Relaxed surfaces of Co2Sn3Se3 (R-3)

Miller indices refer to the conventional cell with roughly a = 12.3 Å, c = 15.1 Å. A slab's termination, or an adsorbate's site, needn't be the most stable one. Unless it was free, the lattice is the bulk crystal's, which may come from another functional.

A (10-11) slab (16 Co, 24 Se and 24 Sn atoms), relaxed in r2SCAN with the first 32 atoms held:
64
Lattice="8.7252 0 0 0.02 8.7251 0 0 0 30.4113" pbc="T T F"
Sn 7.39 2.831 11.517
Se 1.376 2.949 11.542
Se 7.409 5.736 11.519
Sn 1.395 5.854 11.544
Se 4.421 2.993 12.922
Se 3.012 8.691 12.88
Sn 5.917 8.689 12.892
Sn 4.4 5.704 13.036
Co 2.287 2.113 13.615
Co 6.68 6.443 13.668
Co 6.513 2.217 13.773
Co 2.178 6.615 13.788
Sn 0.043 1.335 14.382
Sn 1.542 4.337 14.528
Se 7.37 4.308 14.546
Se 0.032 7.349 14.5
Se 5.742 1.362 15.865
Sn 3.031 1.475 15.892
Sn 5.774 7.19 15.894
Se 3.063 7.303 15.921
Se 1.435 4.357 17.24
Se 0.047 1.316 17.286
Sn 7.263 4.328 17.258
Sn 0.037 7.33 17.404
Co 6.627 2.05 17.998
Co 2.292 6.448 18.013
Co 2.125 2.222 18.118
Co 6.518 6.552 18.171
Sn 4.405 2.961 18.75
Se 4.385 5.673 18.864
Sn 2.908 8.701 18.894
Se 5.813 8.699 18.906
Sn 2.793 1.614 6.997
Se 5.683 1.543 7.056
Se 2.899 7.414 7.15
Sn 5.451 7.711 7.495
Se 1.394 4.389 8.366
Se 0.057 1.29 8.606
Sn 7.447 4.368 8.69
Sn 0.038 7.453 8.98
Co 6.621 2.106 9.223
Co 2.272 6.502 9.284
Co 2.085 2.293 9.38
Co 6.51 6.597 9.437
Sn 4.368 3.002 9.897
Sn 2.852 0.061 10.12
Se 4.362 5.716 10.132
Se 5.779 0.055 10.187
Se 1.374 2.913 20.226
Sn 7.391 2.855 20.196
Se 7.406 5.695 20.189
Sn 1.401 5.804 20.226
Se 4.442 2.991 21.653
Se 3.067 8.65 21.739
Sn 5.909 8.658 21.736
Sn 4.427 5.707 21.848
Co 2.272 2.116 22.184
Co 6.805 6.337 22.289
Co 6.568 2.279 22.392
Co 2.122 6.564 22.401
Sn 0.06 1.282 22.853
Se 0.059 7.361 23
Sn 1.458 4.285 23.105
Se 7.384 4.272 23.241

A (10-11) slab (16 Co, 24 Se and 24 Sn atoms), relaxed in r2SCAN:
64
Lattice="8.7252 0 0 0.02 8.7251 0 0 0 31.733" pbc="T T F"
Sn 2.17 1.489 6.946
Se 2.067 7.422 7.051
Se 1.458 4.336 8.38
Se 8.722 1.286 8.731
Sn 7.455 4.354 8.701
Sn 8.741 7.353 8.713
Co 2.327 6.42 9.244
Co 6.705 2.101 9.384
Co 2.086 2.272 9.397
Co 6.544 6.537 9.529
Sn 4.403 2.963 9.892
Sn 2.921 0 9.992
Se 5.778 0.014 9.996
Se 4.405 5.688 10.124
Se 1.4 2.966 11.543
Se 7.43 5.739 11.526
Sn 1.442 5.84 11.487
Sn 7.428 2.866 11.576
Se 3.009 8.7 12.798
Sn 5.867 8.697 12.827
Se 4.413 2.994 12.887
Sn 4.395 5.698 13.007
Co 2.288 2.12 13.597
Co 6.671 6.453 13.633
Co 2.178 6.634 13.747
Co 6.5 2.216 13.767
Sn 0.043 1.336 14.368
Sn 1.549 4.346 14.484
Se 7.358 4.315 14.54
Se 0.027 7.357 14.462
Se 5.746 1.351 15.845
Sn 3.033 1.468 15.863
Sn 5.772 7.198 15.87
Se 3.059 7.314 15.888
Se 1.447 4.35 17.193
Sn 7.256 4.319 17.248
Se 0.053 1.308 17.271
Sn 0.037 7.329 17.365
Co 6.627 2.031 17.986
Co 2.305 6.449 17.966
Co 2.134 2.212 18.1
Co 6.517 6.545 18.136
Sn 4.41 2.967 18.726
Se 4.392 5.671 18.846
Sn 2.958 8.694 18.906
Se 5.816 8.69 18.935
Sn 7.363 2.825 20.246
Se 1.375 2.926 20.207
Se 7.405 5.699 20.19
Sn 1.377 5.799 20.157
Se 4.4 2.977 21.609
Se 3.027 8.651 21.737
Sn 5.884 8.665 21.741
Sn 4.402 5.702 21.841
Co 2.261 2.128 22.204
Co 6.719 6.393 22.336
Co 2.1 6.564 22.349
Co 6.478 2.245 22.489
Sn 0.064 1.312 23.02
Sn 1.35 4.311 23.032
Se 0.083 7.379 23.002
Se 7.347 4.329 23.353
Se 6.738 1.243 24.682
Sn 6.635 7.176 24.787

A (0001) slab (24 Co, 36 Se and 36 Sn atoms), relaxed in r2SCAN:
96
Lattice="12.3533 0 0 -6.1767 10.6983 0 0 0 31.6589" pbc="T T F"
Se 10.238 0.11 8.231
Se 1.153 1.777 8.231
Se 7.139 8.812 8.231
Co 0 0 9.049
Se 2.054 4.79 9.196
Se -3.056 6.525 9.196
Se 1.002 10.082 9.196
Co 0.18 3.419 9.564
Co -3.306 8.834 9.564
Co 3.126 9.144 9.564
Sn 2.692 0.548 10.063
Sn 10.533 2.058 10.063
Sn 5.305 8.093 10.063
Sn 7.184 1.778 10.707
Sn 4.125 3.588 10.707
Sn 7.221 5.332 10.707
Sn -1.089 5.374 10.656
Sn 2.067 7.068 10.656
Sn -0.978 8.954 10.656
Sn 1.037 2.975 11.798
Sn -4.118 8.312 11.798
Sn 3.081 10.109 11.798
Co 0 7.132 12.125
Co 3.135 1.753 12.198
Co 9.267 1.839 12.198
Co 6.127 7.106 12.198
Se 5.252 0.626 12.351
Se 9.185 4.235 12.351
Se 4.093 5.837 12.351
Se -0.936 1.889 13.345
Se 0.93 5.313 13.335
Se -2.041 7.236 13.335
Se 1.111 8.848 13.335
Se 5.009 8.944 13.345
Se -4.073 10.564 13.345
Se 8.256 1.256 14.258
Se 3.136 2.92 14.258
Se 7.138 6.522 14.258
Co 3.068 5.32 14.435
Co -3.103 5.382 14.435
Co 0.035 10.695 14.435
Co 0 0 14.468
Sn -0.971 4.242 14.972
Sn 2.989 7.737 14.972
Sn -2.018 9.418 14.972
Sn 5.127 1.83 15.733
Sn 8.205 3.525 15.733
Sn 5.198 5.344 15.733
Sn 10.325 0.041 15.926
Sn 1.05 1.737 15.926
Sn 7.156 8.921 15.926
Sn 2.018 4.846 16.687
Sn -2.989 6.528 16.687
Sn 0.971 10.023 16.687
Co -0.035 3.57 17.224
Co 6.177 3.566 17.191
Co -3.068 8.944 17.224
Co 3.103 8.883 17.224
Se 3.041 0.646 17.401
Se 10.274 2.31 17.401
Se 5.216 7.742 17.401
Se 7.112 1.678 18.314
Se 4.073 3.7 18.314
Se 7.344 5.321 18.314
Se -1.111 5.417 18.324
Se 2.041 7.028 18.324
Se -0.93 8.952 18.324
Se 0.924 2.94 19.308
Se -4.093 8.428 19.308
Se 3.168 10.029 19.308
Co 9.263 1.727 19.461
Co 3.041 1.813 19.461
Co 0 7.132 19.534
Co 6.226 7.158 19.461
Sn 5.14 0.591 19.861
Sn 9.272 4.156 19.861
Sn 4.118 5.952 19.861
Sn -1.007 1.788 20.952
Sn 0.978 5.311 21.003
Sn -2.067 7.196 21.003
Sn 1.089 8.89 21.003
Sn 5.132 8.932 20.952
Sn -4.125 10.676 20.952
Sn 7.998 1.509 21.596
Sn 3.484 3.018 21.596
Sn 7.048 6.172 21.596
Co 5.997 0.148 22.095
Co 9.227 5.12 22.095
Co 3.306 5.431 22.095
Se -1.002 4.182 22.463
Se 3.056 7.739 22.463
Se -2.054 9.475 22.463
Co 6.177 3.566 22.61
Se 5.024 1.789 23.428
Se 8.292 3.456 23.428
Se 5.214 5.453 23.428

A (31-42) slab (32 Co, 48 Se and 48 Sn atoms), relaxed in r2SCAN:
128
Lattice="8.7252 0 0 -0.0799 27.5723 0 0 0 27.4082" pbc="T T F"
Se 4.372 8.441 7.205
Co 6.283 8.099 8.251
Co 2.447 8.409 8.313
Sn 1.548 26.441 8.807
Sn 0.021 7.935 8.941
Sn 2.936 12.556 8.862
Se 5.765 12.426 9.02
Sn 4.403 3.064 9.088
Se 8.668 16.993 9.12
Se 7.458 26.135 9.153
Sn 2.982 6.331 9.457
Se 1.297 1.822 9.566
Co 2.116 3.974 9.55
Se 5.701 6.391 9.618
Se 4.405 0.403 9.727
Co 6.549 4.218 9.721
Se 0.027 5.116 9.745
Se 3.033 15.809 9.73
Co 1.977 17.919 9.718
Sn 7.374 1.924 9.81
Se 7.19 20.322 9.769
Sn 5.793 9.893 9.893
Sn 5.694 15.799 9.88
Co 6.703 18.032 9.896
Sn 1.128 20.317 9.915
Se 1.447 23.101 9.887
Se 2.928 9.893 9.954
Sn 7.448 23.588 10.033
Sn -0.031 14.368 10.121
Sn 4.32 18.611 10.171
Co 2.309 0.086 10.906
Co 6.431 13.718 10.921
Co 6.422 27.45 10.888
Co 2.242 13.927 10.965
Se 8.688 8.645 11.592
Sn -0.022 27.09 11.82
Sn 2.9 3.973 11.851
Se 5.739 3.98 11.85
Se 4.279 13.301 11.976
Sn 4.315 22.548 11.988
Se 3 7.312 12.149
Sn 1.33 11.916 12.132
Sn 1.37 17.804 12.092
Se 7.298 17.851 12.126
Sn 2.931 25.653 12.12
Sn 5.712 7.401 12.248
Co 2.115 9.56 12.166
Co 6.622 9.74 12.27
Co 2.018 23.286 12.258
Sn -0.012 5.881 12.44
Se 7.353 11.994 12.351
Co 6.544 23.526 12.388
Se 5.637 25.757 12.381
Se 1.226 21.069 12.53
Sn 7.242 21.148 12.484
Se 2.98 1.433 12.749
Sn 5.861 1.381 12.741
Se 4.3 19.692 12.704
Sn 4.34 10.557 12.845
Se 1.314 15.229 12.827
Sn 7.153 15.219 12.871
Se -0.048 24.433 12.857
Co 6.46 5.419 13.543
Co 2.229 5.579 13.608
Co 6.397 19.2 13.8
Co 2.166 19.361 13.866
Sn 1.472 9.56 14.537
Se 8.673 0.347 14.551
Se 7.311 9.55 14.581
Sn 4.285 14.223 14.563
Se 4.326 5.088 14.704
Se 5.645 23.346 14.659
Sn 2.764 23.399 14.667
Sn 1.384 3.631 14.925
Se 7.4 3.711 14.878
Co 2.081 1.253 15.02
Sn 8.638 18.899 14.968
Se 2.909 26.595 15.027
Se 1.272 12.785 15.057
Co 2.003 15.04 15.138
Co 6.608 1.493 15.15
Co 6.51 15.22 15.242
Sn 2.914 17.379 15.16
Se 1.327 6.929 15.282
Sn 7.255 6.976 15.317
Sn 7.295 12.863 15.276
Se 5.626 17.467 15.259
Sn 5.614 26.699 15.288
Sn 4.31 2.231 15.421
Se 4.346 11.478 15.432
Se 2.887 20.8 15.558
Sn 5.725 20.807 15.557
Sn 8.567 25.262 15.588
Se 8.663 16.135 15.816
Co 6.383 10.853 16.443
Co 2.194 11.061 16.487
Co 6.316 24.693 16.502
Co 2.124 24.902 16.52
Sn 4.306 6.169 17.237
Sn 8.657 10.412 17.287
Sn 1.177 1.191 17.375
Se 7.178 1.678 17.521
Sn 7.497 4.462 17.493
Co 1.922 6.748 17.513
Sn 2.932 8.981 17.528
Sn 2.832 14.887 17.515
Se 5.697 14.887 17.454
Se 1.435 4.458 17.639
Sn 1.251 22.856 17.598
Co 6.648 6.861 17.69
Se 5.593 8.97 17.678
Se 8.599 19.664 17.663
Co 2.076 20.561 17.688
Se 4.22 24.377 17.681
Se 2.925 18.389 17.79
Se 7.328 22.958 17.843
Co 6.509 20.806 17.858
Sn 5.643 18.448 17.951
Se 8.683 7.787 18.288
Sn 4.222 21.716 18.32
Se 1.088 26.217 18.255
Se 2.86 12.354 18.389
Sn 5.69 12.224 18.546
Sn 8.604 16.845 18.467
Sn 6.997 25.911 18.601
Co 6.179 16.37 19.095
Co 2.342 16.681 19.157
Se 4.254 16.339 20.203

A (01-12) slab (16 Co, 24 Se and 24 Sn atoms), relaxed in r2SCAN with the first 22 atoms held:
64
Lattice="8.7252 0 0 0 12.3533 0 0 0 25.7448" pbc="T T F"
Co 6.587 3.074 11.176
Co 6.64 9.242 11.214
Co 2.085 3.111 11.382
Co 2.138 9.28 11.42
Se 2.973 11.39 12.243
Se 1.395 5.243 12.269
Sn 7.223 5.209 12.261
Sn 5.877 11.38 12.25
Sn 4.365 3.188 12.352
Se 8.718 9.296 12.442
Sn 7.37 2.028 13.303
Sn 5.734 8.198 13.317
Se 1.356 2.094 13.403
Se 3.023 8.26 13.416
Co 2.267 0.038 14.28
Se 4.345 5.027 14.348
Co 2.252 6.177 14.293
Sn 0.023 11.299 14.274
Se 4.401 1.15 14.411
Co 6.493 0 14.466
Co 6.478 6.139 14.478
Sn 8.722 7.231 14.485
Sn 5.691 1.902 7.248
Sn 7.29 8.119 7.182
Se 2.964 2.022 7.308
Se 1.315 8.167 7.327
Se 4.292 11.177 8.25
Co 2.297 0.003 8.26
Sn 0.01 5.207 8.271
Co 2.245 6.218 8.268
Sn 8.675 0.707 8.461
Co 6.447 6.129 8.547
Se 4.366 7.092 8.454
Co 6.345 12.252 8.564
Se 5.699 3.994 9.112
Se 7.363 10.191 9.129
Sn 2.992 4.058 9.207
Sn 1.385 10.209 9.197
Se 0.007 2.955 10.106
Sn 4.36 9.162 10.173
Se 7.362 7.137 10.345
Sn 2.884 0.988 10.388
Se 5.709 1.013 10.391
Sn 1.518 7.163 10.393
Se 7.386 4.095 15.284
Se 5.748 10.291 15.317
Sn 1.366 4.129 15.37
Sn 3.032 10.328 15.366
Se 0.057 9.212 16.324
Se 7.354 0.887 16.529
Sn 4.392 2.998 16.513
Sn 1.518 0.897 16.564
Sn 2.867 7.054 16.58
Se 5.823 7.071 16.609
Co 6.619 9.321 17.194
Co 6.839 3.104 17.267
Co 2.143 9.356 17.434
Co 2.036 3.167 17.486
Sn 4.422 9.348 18.205
Se 0.023 3.266 18.375
Se 3.055 5.07 18.432
Sn 7.497 11.278 18.492
Se 1.586 11.364 18.506
Sn 5.805 5.114 18.572

A (10-11) slab (32 Co, 48 Se and 48 Sn atoms), relaxed in r2SCAN:
128
Lattice="8.7252 0 0 -0.0399 17.4503 0 0 0 31.786" pbc="T T F"
Se 1.547 3.059 7.048
Sn 1.599 5.941 6.984
Se 7.392 5.854 7.135
Sn 7.705 3.303 7.48
Se 4.354 7.362 8.345
Se 4.366 16.038 8.556
Sn 4.377 1.341 8.688
Se 1.262 8.749 8.724
Sn 4.346 10.07 8.687
Se 1.263 17.364 8.712
Sn 7.348 8.764 8.953
Sn 7.4 17.397 8.952
Co 2.101 2.104 9.2
Co 6.462 6.476 9.255
Co 6.607 2.223 9.423
Co 2.264 6.682 9.355
Co 2.07 10.771 9.403
Co 6.359 15.222 9.401
Co 2.3 15.438 9.506
Co 6.509 10.954 9.606
Sn 2.974 4.384 9.863
Sn 2.937 13.065 9.942
Se -0.018 11.717 10.016
Sn -0.014 14.534 10.02
Se 5.691 4.375 10.107
Sn 0.024 5.91 10.077
Se 5.647 13.106 10.142
Se 0.042 2.961 10.181
Se 5.763 1.338 11.505
Sn 2.781 1.352 11.499
Se 2.956 7.34 11.545
Sn 5.791 7.303 11.525
Sn 2.852 10.04 11.578
Se 5.716 10.034 11.572
Se 2.933 16.072 11.602
Sn 5.771 16.055 11.606
Se 8.686 5.748 12.844
Sn 8.67 11.583 12.831
Se 8.656 14.477 12.805
Sn 8.678 2.898 12.931
Se 2.981 4.316 12.883
Se 2.959 13.039 12.905
Sn 5.675 4.345 13.023
Sn 5.666 13.064 13.056
Co 2.107 6.443 13.615
Co 2.077 15.168 13.621
Co 6.44 2.07 13.655
Co 6.432 10.793 13.673
Co 2.208 2.221 13.757
Co 6.608 6.557 13.775
Co 2.189 10.956 13.785
Co 6.586 15.29 13.809
Sn 1.317 8.689 14.381
Sn 1.287 17.409 14.379
Se 4.303 1.361 14.518
Sn 4.325 7.191 14.515
Se 7.333 8.711 14.494
Se 7.309 17.444 14.508
Se 4.29 10.1 14.566
Sn 4.298 15.896 14.565
Se 1.346 2.983 15.855
Sn 7.186 2.977 15.897
Sn 1.451 5.704 15.883
Se 7.296 5.682 15.917
Se 1.329 11.709 15.869
Sn 7.174 11.686 15.902
Sn 1.439 14.413 15.889
Se 7.28 14.407 15.931
Sn 4.328 1.494 17.221
Se 4.336 7.29 17.22
Se 1.292 8.679 17.292
Sn 4.3 10.199 17.271
Se 4.322 16.029 17.268
Se 1.276 17.396 17.278
Sn 7.308 8.702 17.405
Sn 7.298 17.432 17.407
Co 2.04 2.1 17.977
Co 6.436 6.435 18.001
Co 2.017 10.833 18.011
Co 6.417 15.169 18.029
Co 2.193 6.597 18.113
Co 2.186 15.32 18.131
Co 6.548 2.222 18.165
Co 6.519 10.948 18.171
Sn 2.959 4.326 18.73
Sn 2.951 13.045 18.763
Se 5.666 4.351 18.881
Se 8.665 11.642 18.942
Se 5.644 13.075 18.903
Sn 8.673 14.493 18.855
Se 8.695 2.913 18.981
Sn 8.681 5.807 18.955
Sn 2.855 1.335 20.18
Se 5.693 1.319 20.184
Se 2.909 7.356 20.214
Sn 5.773 7.35 20.208
Se 5.669 10.05 20.241
Sn 2.834 10.087 20.261
Sn 5.844 16.038 20.287
Se 2.863 16.052 20.281
Se 2.979 4.284 21.644
Se 8.583 14.43 21.605
Sn 8.602 11.48 21.709
Se 2.935 13.016 21.679
Sn 8.64 2.856 21.766
Sn 5.689 4.325 21.844
Se 8.644 5.674 21.77
Sn 5.651 13.006 21.923
Co 2.116 6.436 22.18
Co 6.326 1.952 22.28
Co 2.266 2.168 22.385
Co 6.555 6.619 22.383
Co 6.362 10.708 22.431
Co 2.018 15.167 22.363
Co 2.164 10.915 22.531
Co 6.524 15.286 22.586
Sn 1.278 8.626 22.833
Sn 1.186 17.443 22.834
Se 7.362 0.026 23.074
Sn 4.28 7.32 23.099
Se 7.363 8.641 23.062
Sn 4.248 16.049 23.098
Se 4.259 1.353 23.23
Se 4.271 10.029 23.441
Sn 0.92 14.088 24.306
Se 1.233 11.536 24.651
Se 7.078 14.331 24.738
Sn 7.026 11.449 24.802
